Relaxed surfaces of Cu6Hg3As4S12 (R3)

Miller indices refer to the conventional cell with roughly a = 13.8 Å, c = 9.4 Å. A slab's termination, or an adsorbate's site, needn't be the most stable one. Unless it was free, the lattice is the bulk crystal's, which may come from another functional.

A (11-20) slab (8 As, 12 Cu, 6 Hg and 24 S atoms), relaxed in r2SCAN with the first 18 atoms held:
50
Lattice="8.5422 0 0 3.3979 8.6909 0 0 0 27.6829" pbc="T T F"
S 9.732 3.418 11.687
Hg 10.464 5.912 11.83
Cu 6.015 1.063 12.251
S 8.621 7.596 12.379
As 5.348 4.507 12.799
S 4.411 2.448 13.051
Hg 4.605 8.203 13.456
S 3.672 5.788 13.723
S 7.632 0.9 13.96
Hg 8.795 3.225 14.084
S 6.9 4.867 14.499
Cu 7.889 6.946 14.456
Cu 3.673 1.915 15.174
S 6.346 8.424 15.295
S 2.107 3.464 15.827
Cu 2.864 5.635 15.933
S 9.65 7.079 15.945
As 7.22 0.435 16.178
S 5.234 5.016 7.052
Hg 5.127 7.376 7.099
S 0.731 0.772 7.33
Cu 1.825 2.41 8.216
S 8.766 3.992 8.403
Cu 9.442 6.054 8.876
S 8.005 7.785 8.914
S 3.785 2.755 9.107
As 4.739 4.845 9.213
Cu 5.284 1.165 9.454
S 2.985 6.46 9.507
Cu 3.826 8.67 9.475
S 7.285 1.323 10.359
As 7.826 3.553 10.367
As 7.022 7.05 10.782
S 2.122 0.08 11.134
Cu 3.092 2.176 11.189
S 5.55 1.997 16.522
Cu 6.409 4.127 16.661
S 4.729 5.643 17.172
As 5.361 7.853 17.358
As 9.517 2.753 17.725
S 8.144 4.476 18.077
Cu 9.129 6.554 18.151
S 7.094 7.677 18.693
Hg 4.349 1.495 18.922
Cu 3.404 5.231 18.892
S 2.564 3.165 19.276
As 10.747 8.449 19.299
S 10.427 6.415 20.015
S 6.179 1.043 20.575
Hg 5.487 4.835 20.638

A (11-20) slab (8 As, 12 Cu, 6 Hg and 24 S atoms), relaxed in r2SCAN with the first 17 atoms held:
50
Lattice="8.5422 0 0 3.3979 8.6909 0 0 0 27.4992" pbc="T T F"
S 7.269 1.331 11.534
As 7.83 3.536 11.553
As 7.026 7.045 11.987
S 2.176 0.097 12.325
Cu 3.138 2.188 12.346
S 9.732 3.418 12.848
Hg 10.464 5.912 12.991
Cu 6.015 1.063 13.412
S 8.621 7.596 13.539
As 5.348 4.507 13.96
S 4.411 2.448 14.212
Hg 4.605 8.203 14.616
S 3.672 5.788 14.884
S 7.632 0.9 15.121
Hg 8.795 3.225 15.245
Cu 7.889 6.946 15.617
S 6.9 4.867 15.66
As 11.138 8.673 6.905
S 10.418 6.701 7.266
S 5.977 1.222 7.683
S 5.032 5.163 8.211
Hg 6.932 3.355 8.25
S 0.955 0.585 8.635
Hg 5.968 7.433 8.674
Cu 1.82 2.494 9.316
Cu 9.672 6.329 9.353
S 8.894 4.144 9.524
Cu 5.561 1.207 9.996
S 8.062 7.791 10.076
S 3.789 2.718 10.256
As 4.639 4.837 10.439
S 2.964 6.428 10.729
Cu 3.807 8.612 10.765
Cu 3.698 1.941 16.366
S 6.342 8.451 16.47
S 2.07 3.445 17.018
S 9.681 7.059 17.042
Cu 2.866 5.579 17.08
As 7.224 0.431 17.332
S 5.614 2.094 17.647
Cu 6.511 4.233 17.833
S 4.815 5.752 18.242
As 5.283 7.972 18.49
Cu 8.455 6.441 18.737
As 9.441 2.761 18.927
S 8.063 4.405 19.461
Hg 4.136 1.515 19.585
Cu 3.565 4.769 19.622
S 7.063 7.762 19.886
S 2.518 3.18 20.556

A (01-12) slab (12 As, 18 Cu, 9 Hg and 36 S atoms), relaxed in r2SCAN with the first 27 atoms held:
75
Lattice="8.5422 0 0 0 13.7798 0 0 0 27.0129" pbc="T T F"
S 8.458 10.647 11.252
Cu 6.84 12.355 11.415
Cu 6.262 1.783 11.642
S 8.094 0.453 11.683
S 7.07 3.994 11.795
Hg 5.32 5.887 11.919
Cu 4.498 9.433 12.268
S 6.391 8.141 12.402
Cu 3.964 13.421 12.54
S 5.237 11.555 12.801
Cu 2.745 3.26 12.953
S 4.506 1.771 13.086
As 1.881 6.89 13.052
S 3.477 5.338 13.603
Hg 1.079 10.522 13.577
S 2.933 8.779 13.816
S 2.015 12.919 13.771
As 0.114 0.434 13.889
Hg 8.003 4.261 14.21
S 1.201 2.422 14.431
Cu 7.185 7.977 14.557
S 0.429 6.553 14.795
As 6.174 11.807 14.859
As 5.474 1.538 15.133
S 7.726 10.107 15.22
S 5.886 3.757 15.597
Cu 4.268 5.465 15.761
S 1.36 10.887 7.03
Hg 0.619 13.095 7.327
S 2.193 7.56 7.41
S 0.715 1.578 7.843
Cu 0.676 6.095 7.796
Cu 0.48 8.992 7.798
Cu 7.345 2.296 8.534
S 7.853 4.619 8.561
Cu 6.702 6.517 8.709
As 4.413 13.64 8.692
S 7.079 8.693 8.824
Cu 5.507 10.264 9.22
S 6.164 12.346 9.176
S 4.594 6 9.335
S 5.442 1.839 9.453
Hg 1.895 11.145 9.506
Hg 3.74 3.64 9.58
As 2.712 7.365 9.59
Cu 1.111 1.06 10.059
S 3.713 9.374 10.123
S 2.94 13.372 10.435
As 0.258 4.94 10.645
S 1.707 3.157 10.905
As 8.099 8.441 10.869
S 5.547 7.323 16.013
Cu 3.732 8.693 16.024
S 4.582 10.913 16.21
Hg 2.664 12.594 16.323
S 3.786 1.198 16.622
Cu 1.901 2.495 16.635
Cu 1.264 6.486 16.923
S 2.609 4.649 17.078
S 1.827 8.657 17.241
Cu 0.169 10.25 17.295
As 7.904 0.03 17.424
Hg 7.258 3.649 17.926
S 0.912 12.271 18.061
S 0.441 1.875 18.243
As 6.223 7.303 18.239
S 8.06 6.003 18.315
Cu 5.073 1.367 18.452
S 7.296 9.217 18.79
Hg 5.714 11.179 18.77
As 3.865 5.053 18.867
As 3.263 8.616 18.928
S 6.453 13.544 19.176
S 5.059 3.334 19.468
S 3.378 10.605 19.68

A (25-70) slab (24 As, 36 Cu, 18 Hg and 72 S atoms), relaxed in r2SCAN with the first 50 atoms held:
150
Lattice="9.3315 0 0 -3.1105 28.685 0 0 0 24.2533" pbc="T T F"
Cu 6.291 1.026 10.892
S 3.993 1.135 10.974
S 0.825 3.341 10.977
S 0.506 9.956 10.959
Cu 3.121 3.254 11.123
Hg 6.206 7.684 11.149
S 0.776 23.31 11.105
As 6.145 27.706 11.136
Hg 3.096 10.01 11.221
S 6.997 11.966 11.154
As 6.009 20.962 11.219
As 3.034 23.034 11.154
Cu 0.011 25.487 11.22
S 7.046 5.291 11.314
Cu 0.011 5.461 11.316
S 3.617 7.484 11.327
S 3.993 14.114 11.315
Hg 3.096 16.507 11.288
Cu 0.07 19.078 11.316
As -0.076 12.146 11.369
S 0.506 16.761 11.373
S 7.104 18.952 11.369
S -2.286 25.57 11.368
S 3.886 27.61 11.4
Cu 6.291 14.098 11.451
Cu 0.07 21.988 12.803
S 6.727 2.233 12.87
S -2.228 22.097 12.885
S 3.935 24.303 12.888
S 6.997 15.588 13.016
As 3.034 19.983 13.047
Cu 6.232 24.216 13.034
Hg -0.015 2.287 13.132
S 3.886 4.243 13.065
As 2.899 13.239 13.13
As -0.076 15.311 13.065
Cu 6.232 17.764 13.131
Hg -0.015 28.646 13.06
S 0.883 6.391 13.226
Hg -0.015 8.784 13.199
Cu 6.291 11.355 13.227
S 0.825 26.253 13.225
Cu 3.121 26.423 13.227
S -2.604 28.446 13.238
As 6.145 4.424 13.28
S 6.727 9.038 13.283
S 3.993 11.23 13.28
S 3.935 17.847 13.279
S 0.776 19.887 13.31
Cu 3.18 6.375 13.361
S 0.981 16.6 7.042
S -2.004 19.021 7.014
S 0.126 22.965 7.134
S -2.634 25.581 7.234
As 6.231 7.777 7.287
S 0.879 10.024 7.28
As 3.06 10.009 7.277
S 6.952 12.205 7.308
As 6.248 14.365 7.313
S 3.834 27.42 7.341
S 0.363 3.411 7.427
S 3.994 0.868 7.522
S 6.899 5.708 7.457
S 4.003 14.116 7.506
S 3.947 20.525 7.469
Hg 2.381 22.351 7.504
Cu 2.965 16.023 7.707
Cu -0.013 18.432 7.683
Hg 2.793 3.062 7.819
Cu -0.288 11.863 7.902
Cu 6.13 20.589 7.93
As 5.953 27.565 7.892
Hg -0.14 25.192 7.975
Cu 6.183 0.661 8.102
Cu -0.357 5.386 8.175
Cu 0.047 8.857 9.023
Hg 0.018 15.501 8.996
Hg 6.567 17.73 8.957
S 7.064 8.865 9.053
S 3.939 11.028 9.061
Cu 6.271 11.034 9.126
S 3.833 17.567 9.073
As -0.099 2.078 9.226
S 6.98 2.388 9.215
As 3.036 6.783 9.219
As 2.901 0.015 9.303
Cu 6.226 4.571 9.294
S 0.856 19.747 9.28
Cu 0.111 21.93 9.349
S 3.525 24.365 9.337
S 3.931 4.638 9.425
S 0.834 13.025 9.438
Cu 3.152 13.169 9.392
S 6.8 15.205 9.428
S -2.194 21.885 9.441
Hg 6.048 24.194 9.362
Cu 3.254 26.717 9.418
S 0.746 6.727 9.51
As 3.163 19.701 9.475
S 0.94 26.728 9.528
S 3.998 14.442 14.77
S 0.801 16.562 14.82
S 3.886 7.891 14.919
Cu 6.316 14.434 14.887
S 0.387 23.148 14.883
S -2.289 25.316 14.911
As 6.15 7.555 14.967
As 0.095 12.226 15.007
Cu 3.103 16.558 14.991
Hg 2.898 23.179 15.017
Hg 6.145 0.945 15.149
Cu 3.209 3.591 15.144
As -0.201 5.599 15.105
S 7.045 18.572 15.071
S 3.626 20.702 15.128
Hg 6.255 21.058 15.133
S 4.057 27.284 15.119
S 0.891 3.562 15.153
S 7.104 12.227 15.158
Cu 0.036 18.703 15.223
As 0.017 25.327 15.205
S 3.472 1.202 15.27
S 0.918 10.062 15.268
Cu 3.273 10.083 15.302
Cu -2.899 27.424 15.412
Cu 3.067 6.297 16.207
Cu -0.261 8.495 16.299
Cu 8.882 2.298 16.362
Cu 6.057 10.737 16.405
Cu 6.097 24.039 16.397
As 6 4.544 16.466
Hg 3.388 12.834 16.548
Cu 2.763 19.214 16.522
Hg -0.372 15.162 16.573
S 0.874 6.604 16.739
S 6.897 8.659 16.742
As -0.665 28.37 16.668
S 3.934 17.402 16.928
As 3.027 26.374 16.891
S 0.37 0.323 16.957
S 6.575 15.483 16.953
S 3.949 24.385 17.002
S 6.802 2.539 17.051
S 3.908 4.457 17.11
S 0.669 12.938 17.072
As 6.15 17.719 17.067
S 4.077 10.715 17.338
S 0.752 19.166 17.347
Hg -0.682 21.017 17.327
S 6.556 22.146 17.405

A (3-2-12) slab (16 As, 24 Cu, 12 Hg and 48 S atoms), relaxed in r2SCAN with the first 36 atoms held:
100
Lattice="10.0993 0 0 4.3512 15.6179 0 0 0 26.9677" pbc="T T F"
S 7.542 2.416 11.119
S 10.075 14.896 11.128
S 7.385 11.616 11.303
Cu 5.428 1.536 11.422
S 5.528 8.449 11.648
Hg 7.696 14.156 11.633
S 3.11 5.76 11.968
Cu 5.334 10.679 11.993
As 11.253 4.573 12.23
Cu 3.39 8.074 12.326
As 9.154 1.677 12.546
S 11.546 11.674 12.663
S 13.418 14.97 12.68
Cu 11.36 13.96 12.793
S 6.986 5.537 12.889
S 9.028 8.309 13.017
Hg 9.159 10.847 13.047
As 6.796 7.772 13.412
S 4.723 2.012 13.556
Hg 4.714 4.567 13.636
As 2.484 1.544 13.716
S 4.91 11.747 13.955
S 6.957 14.886 13.969
Cu 13 10.724 14.173
Cu 4.827 14.047 14.154
S 10.773 5.358 14.371
S 2.493 8.495 14.362
S 8.084 2.077 14.546
Cu 10.478 7.615 14.665
Hg 8.394 4.618 14.876
S 10.577 14.528 14.891
Cu 6.032 1.14 15.236
S 8.16 11.839 15.211
As 6.203 10.652 15.473
Cu 8.44 14.153 15.569
As 4.104 7.756 15.789
S 8.907 5.305 6.948
As 6.64 4.843 7.261
S 6.936 2.656 7.418
S 9.262 15.111 7.542
S 5.262 8.879 7.612
S 2.219 5.434 7.728
Hg 3.421 7.458 7.763
Hg 8.779 7.446 7.878
S 6.851 11.914 7.897
Cu 5.143 1.628 8.156
Cu 7.465 14.028 8.228
S 10.564 2.404 8.476
S 12.517 15.269 8.53
Cu 10.361 4.664 8.701
Cu 5.074 10.747 8.708
Cu 8.395 1.92 9.036
As 10.652 14.104 8.957
As 8.472 11.364 9.267
Hg 3.82 4.822 9.535
S 6.36 5.586 9.451
Cu 6.213 7.936 9.47
S 8.37 8.988 9.598
S 6.18 15.074 9.72
S 3.913 2.285 9.855
As 1.64 1.721 10.216
Hg 13.905 14.149 10.244
S 3.973 11.596 10.385
As 11.856 10.946 10.474
S 9.911 5.65 10.734
S 12.083 8.753 10.665
Cu 7.868 4.655 10.901
Cu 9.986 7.945 10.936
S 2.116 2.154 15.902
S 4.003 5.456 15.92
Cu 1.959 4.43 16.037
S 11.896 11.672 16.135
S 14.027 14.542 16.209
Hg 9.802 1.532 16.47
As 11.834 13.939 16.691
S 9.811 8.164 16.765
As 7.602 7.612 17.001
S 5.541 2.251 17.134
Hg 9.647 10.746 17.109
S 7.569 5.304 17.235
Cu 5.65 13.698 17.278
Cu 5.366 4.539 17.52
Cu 3.466 1.41 17.585
Hg 3.411 10.483 17.584
S 5.694 11.52 17.632
S 7.593 14.729 17.57
Cu 11.353 7.019 17.815
S 3.194 8.051 17.978
Cu 9.171 4.045 18.128
S 11.228 4.871 18.128
S 8.732 1.969 18.743
As 6.594 1.328 18.84
Cu 7.34 10.518 18.779
S 7.359 8.31 19.193
As 8.939 14.077 19.211
S 9.043 11.833 19.341
Hg 5.377 6.892 19.461
S 2.555 1.98 19.571
S 4.606 4.646 19.673
As 2.327 4.066 19.991
